Relaxed point defects in ZnIn2SnSb4 (I-42m)

Each is one defect in a periodic cell, named by the atoms that it adds and removes. Nearby atoms may have rearranged, and its site needn't be the most stable one. Unless it was free, the lattice is the bulk crystal's, which may come from another functional.

One interstitial Te atom (In12Sb24Sn6TeZn6, charge -2), loosely relaxed in r2SCAN:
49
Lattice="3.215 -9.645 -6.4595 3.215 9.645 -6.4595 9.645 -3.215 6.4595" pbc="T T T"
In 6.603 -3.135 -9.48
Sb 4.817 -4.753 -7.953
Sb 8.297 -1.62 -7.847
Sb 4.814 1.852 -7.848
Zn 3.243 -3.213 -6.469
Sn 6.471 -6.431 -6.374
Zn 9.762 -3.272 -6.418
Sn 6.482 0.042 -6.41
Zn 9.536 3.212 -6.33
Sn 6.414 6.463 -6.338
Sb 4.55 4.812 -4.957
Sb 8.182 -4.735 -4.866
Sb 11.34 -1.788 -4.92
Sb 4.763 -1.676 -4.903
Sb 4.777 -8.132 -4.829
Sb 8.069 1.69 -4.751
Te 12.804 -6.511 -4.636
Sb 14.846 -4.522 -4.599
In 9.834 -0.061 -3.338
In 6.296 3.406 -3.321
In 6.56 -9.603 -3.166
In 3.258 -6.379 -3.203
In 6.436 -3.224 -3.215
In 3.211 0.015 -3.239
In 9.645 -6.422 -3.14
In 13.022 -3.079 -3.055
Sb 8.078 -1.545 -1.652
Sb 7.924 4.982 -1.676
Sb 1.566 -1.555 -1.569
Sb 4.886 1.619 -1.615
Sb 11.337 1.555 -1.626
Sb 11.395 -11.409 -1.452
Sb 4.897 -4.86 -1.484
Sb 11.369 -4.847 -1.521
Sb 7.92 -7.885 -1.369
Sn 8.702 2.358 -0.719
Zn 6.705 0.248 -0.323
Sn 9.704 -9.646 -0.001
Sn 9.62 -3.238 0.03
Zn 0.111 -0.033 0.001
Zn 12.713 0.041 -0.01
Sb 5.022 -1.337 1.454
Sb 11.361 -7.938 1.56
Sb 7.898 -4.864 1.597
Sb 11.287 -1.525 1.559
Sb 7.232 0.791 2.177
In 9.645 -6.399 3.198
In 6.405 -3.075 3.217
In 9.669 -0.015 3.306

One interstitial Te atom (In12Sb24Sn6TeZn6), loosely relaxed in r2SCAN:
49
Lattice="3.215 -9.645 -6.4595 3.215 9.645 -6.4595 9.645 -3.215 6.4595" pbc="T T T"
In 6.402 -3.2 -9.741
In 9.611 -0.06 -9.734
In 6.414 3.162 -9.738
Sb 4.638 -4.773 -8.161
Sb 8.084 -1.69 -8.013
Sb 4.717 1.721 -7.994
Sn 6.452 -6.363 -6.571
Zn 9.705 -3.11 -6.478
Sn 6.422 0.017 -6.483
Sn 6.375 6.31 -6.516
Sb 8.237 -4.794 -5.042
Sb 4.83 -1.824 -5.014
Sb 4.862 -8.037 -4.945
Sb 14.793 -4.468 -4.885
Sb 11.2 -1.643 -4.867
Sb 8.134 1.679 -4.934
Sb 4.707 4.69 -4.897
Sb 12.089 -7.076 -4.123
In 6.458 -3.435 -3.391
In 3.367 -0.192 -3.289
In 6.45 3.184 -3.255
In 9.56 -6.377 -3.182
In 12.882 -3.203 -3.214
In 9.605 0.007 -3.204
In 12.832 3.15 -3.236
Sb 7.901 -1.706 -1.717
Sb 7.962 -8.053 -1.596
Sb 4.895 -4.981 -1.604
Sb 1.568 -1.586 -1.62
Sb 4.873 1.526 -1.623
Sb 7.915 4.996 -1.639
Sb 11.248 -11.508 -1.483
Sb 11.276 -4.833 -1.518
Sb 11.241 1.585 -1.488
Zn 6.132 -0.284 -0.248
Zn 6.453 -6.479 -0.067
Zn 12.822 -6.434 -0.101
Zn 0.243 0.093 -0.068
Sn 9.836 3.654 -0.067
Sn 9.678 -9.656 0.003
Sn 9.626 -3.191 0.014
Zn 12.798 0.023 0.005
Te 8.396 0.246 0.916
Sb 11.356 -7.958 1.53
Sb 7.975 -4.959 1.499
Sb 4.782 -1.634 1.489
Sb 11.497 -1.71 1.555
In 6.419 -3.254 3.093
In 9.789 -0.463 3.371

One interstitial Te atom (In12Sb24Sn6TeZn6, charge +2), loosely relaxed in r2SCAN:
49
Lattice="3.215 -9.645 -6.4595 3.215 9.645 -6.4595 9.645 -3.215 6.4595" pbc="T T T"
In 6.455 -3.149 -9.763
In 6.204 3.351 -9.52
In 9.853 -0.01 -9.392
Sb 4.754 -4.625 -8.02
Sb 8.091 -1.662 -7.985
Sb 4.677 1.63 -7.973
Sn 6.612 -6.129 -6.509
Zn 3.263 -3.098 -6.461
Zn 9.733 -3.102 -6.492
Sn 6.456 6.35 -6.471
Sn 6.452 0.043 -6.438
Zn 9.616 3.228 -6.416
Sb 14.333 -4.862 -4.904
Sb 8.261 -4.547 -4.865
Sb 4.777 -1.63 -4.891
Sb 11.19 -1.594 -4.909
Sb 8.089 1.732 -4.873
Sb 4.705 4.735 -4.933
Sb 5.173 -7.477 -4.472
In 3.234 0.078 -3.284
In 12.604 3.093 -3.303
In 9.672 -6.352 -3.234
In 6.435 -3.174 -3.224
In 12.79 -3.187 -3.247
In 9.573 -0.003 -3.237
In 6.361 3.224 -3.224
In 9.605 6.407 -3.202
Sb 1.549 -1.663 -1.783
Sb 11.287 -11.246 -1.613
Sb 4.949 -4.918 -1.563
Sb 7.902 4.9 -1.561
Sb 11.32 -4.85 -1.517
Sb 7.906 -1.502 -1.511
Sb 11.227 1.473 -1.499
Sb 4.853 1.562 -1.501
Sb 8.08 -7.822 -1.421
Zn 12.333 6.093 -0.295
Sn 9.629 -3.167 0.004
Zn 6.387 0.028 0.012
Zn 12.836 -0.007 -0.005
Sn 9.473 3.13 -0.011
Sn 9.71 -9.573 0.071
Te 1.945 -0.277 0.773
Sb 7.916 -4.835 1.536
Sb 11.375 -7.818 1.59
Sb 4.907 -1.522 1.575
Sb 11.304 -1.489 1.554
Sb 7.872 1.478 1.621
In 9.701 0.063 3.247

One interstitial Te atom (In12Sb24Sn6TeZn6, charge -1, atomic moments summing to 0.5 μB), loosely relaxed in r2SCAN:
49
Lattice="3.215 -9.645 -6.4595 3.215 9.645 -6.4595 9.645 -3.215 6.4595" pbc="T T T"
Sb 5.496 -0.953 -10.848
In 6.7 -3.063 -9.414
Sb 4.777 -4.709 -8.065
Sb 8.386 -1.611 -7.743
Sb 4.838 1.955 -7.736
Sn 6.446 -6.374 -6.462
Sn 6.48 0.031 -6.413
Sn 12.87 -0.003 -6.428
Zn 9.594 3.16 -6.432
Sn 6.318 6.321 -6.445
Zn 9.798 -3.292 -6.309
Sb 4.792 -8.067 -4.896
Sb 8.143 -4.746 -4.876
Sb 4.751 -1.698 -4.921
Sb 11.33 -1.776 -4.831
Sb 8.119 1.679 -4.801
Sb 4.568 4.792 -4.832
Te 13.092 -6.039 -4.574
In 9.712 -0.091 -3.28
In 3.21 -0.025 -3.252
In 6.326 3.253 -3.29
In 6.459 -9.613 -3.196
In 9.686 -6.454 -3.247
In 3.229 -6.398 -3.221
In 6.425 -3.22 -3.236
In 9.626 6.425 -3.222
In 13.037 -2.957 -2.934
Sb 11.356 -4.852 -1.565
Sb 1.53 -1.566 -1.572
Sb 7.965 -1.556 -1.573
Sb 11.387 1.424 -1.617
Sb 4.856 1.536 -1.57
Sb 7.845 4.936 -1.633
Sb 11.321 -11.329 -1.537
Sb 7.985 -7.935 -1.504
Sb 4.911 -4.898 -1.523
Sn 9.035 2.594 -0.53
Zn 12.875 -6.426 -0.054
Zn 6.159 -0.266 -0.145
Zn 0.1 0.072 -0.101
Sn 9.594 -3.272 0.009
Zn 12.707 0.032 0.146
Sb 11.362 -7.939 1.536
Sb 7.898 -4.934 1.57
Sb 4.763 -1.644 1.56
Sb 11.241 -1.585 1.589
Sb 7.585 1.157 1.572
In 9.633 -6.444 3.201
In 9.593 0.02 3.205

One interstitial Te atom (In12Sb24Sn6TeZn6, charge +1, atomic moments summing to 0.5 μB), relaxed in r2SCAN:
49
Lattice="3.215 -9.645 -6.4595 3.215 9.645 -6.4595 9.645 -3.215 6.4595" pbc="T T T"
In 6.401 -3.197 -9.775
In 9.816 -0.248 -9.452
In 6.266 3.335 -9.529
Sb 4.709 -4.646 -8.032
Sb 4.682 1.623 -7.997
Sb 8.027 -1.75 -7.946
Sn 6.642 -6.044 -6.509
Zn 3.254 -3.099 -6.459
Zn 9.804 -3.085 -6.505
Zn 9.569 3.258 -6.478
Sn 6.425 0.03 -6.424
Sn 6.366 6.478 -6.417
Te 5.109 -9.554 -5.591
Sb 14.351 -4.851 -4.926
Sb 8.314 -4.475 -4.858
Sb 4.746 -1.632 -4.856
Sb 11.232 -1.578 -4.92
Sb 8.093 1.727 -4.891
Sb 4.701 4.726 -4.933
Sb 5.468 -7.214 -4.216
In 9.586 -0.01 -3.253
In 12.755 3.048 -3.336
In 9.679 6.328 -3.258
In 9.623 -6.382 -3.246
In 6.423 -3.181 -3.199
In 12.788 -3.223 -3.25
In 3.158 0.026 -3.213
In 6.357 3.204 -3.224
Sb 1.435 -1.658 -1.713
Sb 11.254 -11.276 -1.613
Sb 7.929 4.889 -1.586
Sb 7.946 -7.888 -1.522
Sb 11.289 -4.875 -1.527
Sb 4.839 -4.804 -1.486
Sb 7.913 -1.49 -1.516
Sb 11.256 1.481 -1.547
Sb 4.816 1.573 -1.496
Zn 12.413 6.153 -0.241
Sn 9.682 -9.558 -0.007
Sn 9.615 -3.182 0.004
Zn 6.372 0.037 0.005
Zn 12.822 -0.015 -0.02
Sn 9.508 3.127 -0.028
Sb 11.414 -7.916 1.516
Sb 7.974 -4.944 1.506
Sb 4.972 -1.592 1.571
Sb 11.306 -1.515 1.556
Sb 7.882 1.487 1.599
In 9.662 0.019 3.238
